Relaxed structures from a DFT study of C on Si's site next to In on Si's site in Si (Fd-3m)

They can include metastable forms and reference structures, such as a clean host or a free molecule. Learned potentials proposed many of the starting structures, and made any amorphous part.

A periodic cell (CInSi254, net moment 1 μB), relaxed in r2SCAN:
256
Lattice="-10.8885 10.8885 10.8885 10.8885 -10.8885 10.8885 10.8885 10.8885 -10.8885" pbc="T T T"
Si 9.527 9.527 -9.527
Si 8.166 10.886 -8.164
Si 12.243 9.524 -6.803
Si 8.155 8.161 -5.448
Si 13.607 8.167 -5.439
Si 5.453 10.889 -5.432
Si 5.442 16.32 -5.429
Si 6.796 6.797 -4.09
Si 12.243 6.805 -4.08
Si 4.083 9.527 -4.082
Si 9.515 9.526 -4.088
Si 6.822 12.247 -4.061
Si 4.079 14.966 -4.074
Si 16.329 2.721 -2.72
Si 8.157 5.44 -2.726
Si 13.608 5.438 -2.723
Si 5.444 8.164 -2.724
Si 10.871 8.166 -2.728
Si 2.722 10.89 -2.721
Si 8.198 10.889 -2.686
Si 5.449 13.607 -2.712
Si 14.969 1.362 -1.359
Si 20.414 1.361 -1.36
Si 1.361 4.084 -1.36
Si 6.795 4.075 -1.37
Si 12.239 4.082 -1.361
Si 17.691 4.083 -1.359
Si 4.081 6.796 -1.37
Si 9.517 6.8 -1.363
Si 14.959 6.806 -1.356
Si 1.36 9.53 -1.359
Si 6.806 9.526 -1.359
Si 12.228 9.516 -1.358
Si 4.081 12.249 -1.357
Si 0 -0.001 0
Si 2.723 2.721 0
Si 8.146 2.71 -0.004
Si 13.603 2.72 -0.001
Si 19.053 2.72 0.001
Si 0.002 5.446 0.001
Si 5.443 5.441 -0.003
Si 10.851 5.414 0.003
Si 16.326 5.44 0
Si 13.534 8.098 -0.018
Si 2.723 8.161 -0.005
Si 8.166 8.167 0.001
Si 0.001 10.895 -0.001
Si 5.446 10.889 0.003
Si 2.72 13.625 -0.01
Si 0.012 16.353 -0.004
Si 12.201 6.778 1.349
Si 4.086 -1.364 1.362
Si 9.524 -1.361 1.361
Si 14.974 -1.36 1.358
Si 1.364 1.358 1.36
Si 6.795 1.354 1.362
Si 12.24 1.36 1.357
Si 17.693 1.361 1.363
Si -1.356 4.078 1.359
Si 4.083 4.083 1.361
Si 9.502 4.064 1.36
Si 14.965 4.083 1.363
Si 1.361 6.806 1.363
Si 6.806 6.806 1.359
Si -1.361 9.533 1.363
Si 4.081 9.525 1.358
Si 9.529 9.527 1.362
Si 6.807 12.249 1.365
Si 1.362 12.258 1.357
Si -1.342 14.997 1.36
Si 4.082 14.974 1.361
Si 1.367 17.704 1.362
Si 5.448 -2.727 2.724
Si 10.886 -2.721 2.723
Si 2.724 -0.002 2.726
Si 8.163 0 2.723
Si 13.611 0.001 2.719
Si 0.004 2.717 2.726
Si 5.453 2.733 2.725
Si 10.883 2.722 2.721
Si 16.33 2.72 2.724
Si -2.714 5.436 2.724
Si 2.724 5.444 2.724
Si 13.602 5.448 2.715
Si 8.195 5.477 2.723
Si 0.002 8.168 2.724
Si 5.446 8.169 2.72
Si 10.969 8.255 2.718
Si 2.721 10.888 2.719
Si 8.173 10.894 2.726
Si 0 13.616 2.721
Si 5.443 13.612 2.723
Si 2.721 16.336 2.723
Si -0.012 19.046 2.725
Si 4.081 -4.08 4.087
Si 9.522 -4.079 4.086
Si 6.802 -1.359 4.087
Si 12.251 -1.361 4.081
Si 17.688 -1.361 4.082
Si -1.36 1.36 4.087
Si 4.086 1.367 4.085
Si 9.525 1.362 4.085
Si 14.974 1.36 4.089
Si 1.361 4.082 4.087
Si 6.822 4.105 4.082
Si 12.247 4.086 4.08
Si 17.69 4.084 4.084
Si -1.363 6.809 4.084
Si 4.083 6.81 4.082
Si 14.961 6.8 4.096
Si 9.58 6.864 4.071
Si -4.079 9.537 4.096
Si 1.362 9.525 4.089
Si 6.808 9.532 4.081
Si 4.082 12.248 4.081
Si -1.365 12.251 4.08
Si 1.36 14.974 4.085
Si -1.383 17.676 4.082
Si 5.441 -5.44 5.449
Si 8.161 -2.719 5.449
Si 13.61 -2.722 5.444
Si 5.443 0.003 5.449
Si 10.89 0.001 5.442
Si 8.169 2.73 5.445
Si 13.609 2.723 5.444
Si 5.449 5.455 5.441
Si 10.895 5.463 5.435
Si 8.178 8.175 5.437
Si -0.001 10.889 5.444
Si 5.443 10.888 5.444
Si -2.742 13.604 5.435
Si 2.721 13.608 5.442
Si -0.009 16.329 5.445
Si 10.88 -5.434 5.452
Si 0.001 -0.002 5.453
Si -2.718 2.72 5.453
Si 2.724 2.72 5.453
Si 0.001 5.44 5.453
Si -2.71 8.168 5.459
Si 2.721 8.157 5.456
Si 8.155 13.619 5.452
Si 12.258 6.864 6.748
Si -4.142 12.24 6.748
Si 9.521 -6.799 6.811
Si 6.798 -4.077 6.814
Si 12.248 -4.08 6.808
Si 4.08 -1.358 6.811
Si 9.53 -1.358 6.804
Si 1.367 1.355 6.82
Si 6.805 1.367 6.809
Si 12.248 1.363 6.805
Si -1.357 4.078 6.818
Si 4.084 4.095 6.8
Si 9.533 4.097 6.799
Si -4.086 6.808 6.806
Si 1.363 6.788 6.827
Si 6.813 6.814 6.799
Si -1.356 9.531 6.814
Si 4.083 9.527 6.807
Si 9.551 9.537 6.779
Si 1.359 12.25 6.805
Si 6.802 12.25 6.808
Si -1.375 14.966 6.799
Si 4.08 14.968 6.804
Si 13.609 5.481 8.134
Si -2.759 10.89 8.134
Si 10.881 -8.16 8.174
Si 13.609 -5.458 8.151
Si 8.161 -5.44 8.171
Si 5.438 -2.717 8.179
Si 10.889 -2.719 8.168
Si 2.73 -0.008 8.193
Si 8.172 0.002 8.165
Si 0.009 2.712 8.188
Si 5.444 2.74 8.16
Si 10.891 2.732 8.162
Si -2.721 5.442 8.171
Si 2.721 5.412 8.202
Si 8.17 5.453 8.163
Si -5.448 8.169 8.165
Si 0.003 8.161 8.176
Si 5.446 8.166 8.164
Si 10.894 8.177 8.152
Si 2.72 10.888 8.167
Si 8.18 10.889 8.151
Si -5.455 13.604 8.152
Si -0.011 13.608 8.162
Si 9.527 -4.081 9.53
Si 6.804 -1.349 9.532
Si 4.094 1.382 9.53
Si 9.529 1.371 9.527
Si -4.077 4.079 9.534
Si 6.81 4.093 9.525
Si 12.252 4.108 9.508
Si -6.804 6.808 9.525
Si -1.357 6.799 9.534
Si 4.084 6.805 9.529
Si 9.535 6.815 9.518
Si -4.086 9.526 9.525
Si 1.361 9.529 9.532
Si 6.814 9.529 9.518
Si -6.81 12.247 9.522
Si -1.387 12.246 9.508
Si -1.307 1.349 9.587
Si 1.372 4.028 9.587
Si 8.17 -2.716 10.888
Si 5.512 0.076 10.87
Si -2.71 2.717 10.898
Si 8.196 2.759 10.891
Si -5.443 5.444 10.889
Si 0.005 5.432 10.898
Si 5.443 5.444 10.89
Si -8.164 8.172 10.887
Si -2.722 8.164 10.889
Si 2.721 8.164 10.891
Si 8.169 8.167 10.885
Si -5.451 10.885 10.887
Si -0.015 10.89 10.878
Si 5.449 10.888 10.883
Si 0.083 -0.004 10.985
Si 2.726 2.639 10.985
Si 6.807 -4.085 12.241
Si 6.832 1.41 12.238
Si 6.804 6.804 12.248
Si -1.338 4.06 12.259
Si 4.083 4.081 12.25
Si -4.076 6.797 12.252
Si 1.361 6.803 12.254
In 3.878 -1.157 12.423
Si 1.512 1.21 12.507
Si 8.162 0.008 13.604
Si 5.355 2.641 13.606
Si 0.028 2.693 13.627
Si -2.71 5.431 13.613
Si 2.716 5.437 13.614
Si 8.134 5.415 13.611
Si 5.441 8.164 13.609
Si 5.512 -2.79 13.69
C 2.568 0.154 13.771
Si 1.509 -1.106 14.816
Si 3.827 1.212 14.816
Si -1.369 1.376 14.985
Si 6.747 4.03 14.96
Si -4.088 4.088 14.975
Si 1.346 4.091 14.985
Si 4.078 6.802 14.969
Si 2.719 -2.626 16.25
Si 0.028 0.015 16.3
Si 5.348 0.003 16.25
Si 2.707 2.694 16.3
Si 5.435 5.432 16.325
Si 4.082 -1.36 17.686
Si 1.347 1.375 17.696
Si 4.073 4.059 17.668
Si 2.716 0.005 19.044
Si 1.363 -1.357 20.411

A periodic cell (CInSi254, charge -1), relaxed in r2SCAN:
256
Lattice="-10.8885 10.8885 10.8885 10.8885 -10.8885 10.8885 10.8885 10.8885 -10.8885" pbc="T T T"
Si 9.525 9.527 -9.527
Si 8.164 10.889 -8.165
Si 12.242 9.523 -6.803
Si 8.149 8.163 -5.454
Si 13.606 8.167 -5.439
Si 5.453 10.891 -5.432
Si 10.887 10.888 -5.439
Si 5.438 16.312 -5.417
Si 6.795 6.795 -4.091
Si 12.24 6.804 -4.082
Si 4.082 9.527 -4.081
Si 9.507 9.524 -4.097
Si 6.824 12.246 -4.059
Si 4.085 14.957 -4.064
Si 16.329 2.726 -2.718
Si 8.158 5.44 -2.725
Si 13.61 5.444 -2.721
Si 5.444 8.163 -2.724
Si 10.86 8.171 -2.742
Si 2.72 10.889 -2.72
Si 8.198 10.888 -2.688
Si 5.447 13.601 -2.705
Si 14.968 1.364 -1.359
Si 1.357 4.087 -1.358
Si 6.795 4.075 -1.37
Si 12.24 4.084 -1.362
Si 4.08 6.796 -1.369
Si 9.52 6.8 -1.365
Si 14.952 6.815 -1.351
Si 1.357 9.53 -1.359
Si 6.808 9.525 -1.359
Si 12.219 9.508 -1.377
Si 4.082 12.244 -1.352
Si -0.001 0 0
Si 2.721 2.722 0
Si 8.149 2.712 -0.003
Si 13.606 2.727 0.001
Si 5.444 5.442 -0.002
Si 10.86 5.423 0.006
Si 13.528 8.133 -0.033
Si 2.719 8.161 -0.005
Si 8.169 8.166 0
Si 5.445 10.885 0.005
Si 2.718 13.622 -0.009
Si 0.009 16.349 -0.003
Si 12.219 6.789 1.343
Si 4.085 -1.365 1.363
Si 9.525 -1.361 1.361
Si 14.974 -1.36 1.358
Si 1.363 1.358 1.363
Si 6.796 1.356 1.361
Si 12.242 1.363 1.357
Si 17.691 1.364 1.364
Si -1.361 4.081 1.366
Si 4.082 4.084 1.362
Si 9.507 4.069 1.358
Si 14.967 4.09 1.365
Si 1.357 6.807 1.364
Si 6.808 6.807 1.359
Si 4.081 9.524 1.358
Si 9.535 9.526 1.36
Si 6.809 12.247 1.366
Si 1.358 12.256 1.357
Si -1.348 14.99 1.358
Si 4.082 14.973 1.361
Si 1.365 17.702 1.361
Si 10.888 -2.723 2.723
Si 2.724 -0.003 2.725
Si 8.164 0.001 2.724
Si 13.612 0.003 2.72
Si 0.001 2.72 2.723
Si 5.453 2.734 2.725
Si 10.887 2.727 2.722
Si 16.331 2.727 2.726
Si -2.724 5.444 2.722
Si 2.72 5.445 2.724
Si 8.198 5.478 2.723
Si 13.612 5.464 2.72
Si -0.006 8.167 2.726
Si 5.445 8.171 2.719
Si 10.975 8.255 2.715
Si 2.718 10.886 2.72
Si 8.177 10.891 2.725
Si -0.006 13.611 2.722
Si 5.443 13.61 2.723
Si 2.72 16.334 2.724
Si -0.013 19.045 2.725
Si 4.08 -4.082 4.087
Si 9.523 -4.08 4.087
Si 6.802 -1.359 4.087
Si 12.251 -1.36 4.081
Si 17.684 -1.361 4.078
Si -1.361 1.36 4.087
Si 4.087 1.367 4.086
Si 9.528 1.365 4.083
Si 14.975 1.363 4.09
Si -4.083 4.084 4.092
Si 1.361 4.082 4.087
Si 6.824 4.107 4.081
Si 12.255 4.094 4.077
Si -1.363 6.804 4.092
Si 4.082 6.814 4.078
Si 9.585 6.866 4.07
Si -4.068 9.508 4.113
Si 1.358 9.523 4.09
Si 6.809 9.532 4.081
Si -1.373 12.243 4.077
Si 4.081 12.247 4.081
Si 1.356 14.97 4.083
Si -1.386 17.674 4.081
Si 5.441 -5.441 5.449
Si 8.161 -2.72 5.449
Si 13.609 -2.723 5.444
Si 5.442 0.003 5.449
Si 10.89 0.001 5.442
Si 2.721 2.723 5.449
Si 8.169 2.73 5.444
Si 13.61 2.726 5.445
Si 5.447 5.461 5.435
Si 10.897 5.463 5.435
Si 8.179 8.175 5.437
Si -0.006 10.888 5.445
Si 5.443 10.888 5.444
Si -2.743 13.6 5.435
Si 2.72 13.608 5.442
Si -0.009 16.328 5.444
Si 10.881 -5.437 5.451
Si -2.719 2.721 5.453
Si 0 5.44 5.453
Si -2.703 8.171 5.472
Si 2.718 8.156 5.457
Si 8.158 13.616 5.451
Si 12.262 6.866 6.746
Si -4.145 12.236 6.747
Si 9.519 -6.798 6.813
Si 6.796 -4.075 6.815
Si 12.245 -4.08 6.809
Si 4.078 -1.357 6.812
Si 9.528 -1.356 6.804
Si 1.367 1.354 6.816
Si 6.805 1.369 6.807
Si 12.249 1.365 6.804
Si -1.354 4.075 6.82
Si 4.085 4.102 6.791
Si 9.534 4.098 6.798
Si -4.079 6.8 6.811
Si 1.363 6.785 6.83
Si 6.814 6.814 6.798
Si -1.348 9.524 6.825
Si 4.082 9.527 6.807
Si 9.552 9.538 6.78
Si 1.356 12.249 6.804
Si 6.801 12.252 6.809
Si -1.377 14.964 6.798
Si 4.077 14.97 6.804
Si 5.438 2.749 8.146
Si 13.609 5.478 8.134
Si -2.757 10.888 8.134
Si 10.881 -8.16 8.174
Si 13.608 -5.459 8.152
Si 8.159 -5.438 8.173
Si 5.436 -2.715 8.181
Si 10.883 -2.72 8.171
Si 2.723 -0.003 8.186
Si 8.165 0 8.167
Si 0.009 2.712 8.186
Si 10.888 2.73 8.163
Si -2.72 5.44 8.174
Si 2.721 5.411 8.201
Si 8.169 5.451 8.163
Si -5.445 8.166 8.163
Si 0.009 8.163 8.183
Si 5.446 8.166 8.164
Si 10.895 8.175 8.152
Si 2.72 10.889 8.168
Si 8.18 10.89 8.152
Si -5.454 13.603 8.153
Si -0.009 13.61 8.163
Si 9.523 -9.525 9.531
Si 6.796 -6.796 9.536
Si 9.517 -4.075 9.536
Si 6.795 -1.343 9.537
Si 4.101 1.391 9.512
Si 9.525 1.369 9.527
Si -4.075 4.075 9.536
Si 6.809 4.089 9.523
Si 12.251 4.107 9.508
Si -6.804 6.807 9.524
Si -1.354 6.795 9.536
Si 4.085 6.802 9.53
Si 9.534 6.814 9.518
Si -4.086 9.525 9.524
Si 1.365 9.527 9.536
Si 6.813 9.529 9.519
Si -6.811 12.247 9.523
Si -1.386 12.246 9.508
Si -1.303 1.347 9.588
Si 1.373 4.024 9.588
Si 8.161 -8.162 10.891
Si 5.436 -5.43 10.896
Si 10.883 -5.441 10.891
Si 8.151 -2.715 10.896
Si 10.883 0.003 10.89
Si 5.476 0.082 10.856
Si -2.709 2.714 10.897
Si 8.186 2.749 10.894
Si -5.442 5.442 10.888
Si 0.007 5.43 10.897
Si 5.443 5.441 10.889
Si -8.164 8.171 10.887
Si -2.721 8.163 10.888
Si 2.724 8.164 10.893
Si 8.168 8.166 10.886
Si -5.45 10.885 10.887
Si -0.013 10.891 10.879
Si 5.448 10.89 10.884
Si 0.087 -0.008 10.977
Si 2.729 2.634 10.977
Si 6.82 1.391 12.231
Si 4.084 4.075 12.248
Si 6.803 6.802 12.247
Si 6.795 -4.074 12.268
Si 9.519 -1.357 12.254
Si -1.336 4.057 12.26
Si -4.076 6.796 12.251
Si 1.363 6.8 12.255
In 3.899 -1.178 12.433
Si 1.519 1.202 12.502
Si 8.146 -0.003 13.609
Si 5.355 2.634 13.603
Si 0.033 2.688 13.62
Si -2.709 5.43 13.612
Si 2.718 5.433 13.614
Si 8.131 5.411 13.611
Si -5.44 8.161 13.612
Si 5.439 8.164 13.608
Si 5.476 -2.755 13.693
C 2.563 0.158 13.769
Si 1.52 -1.108 14.812
Si 3.829 1.202 14.812
Si 4.101 -4.099 15.002
Si -1.364 1.373 14.984
Si 6.744 4.024 14.959
Si -4.087 4.087 14.975
Si 1.348 4.085 14.984
Si 4.077 6.8 14.969
Si 2.729 -2.634 16.245
Si 5.355 -0.008 16.245
Si 0.033 0.009 16.299
Si 2.712 2.688 16.299
Si 5.435 5.43 16.326
Si 4.084 -1.363 17.685
Si 1.348 1.373 17.696
Si 4.072 4.057 17.668
Si 2.718 0.003 19.044
Si 1.363 -1.357 20.411
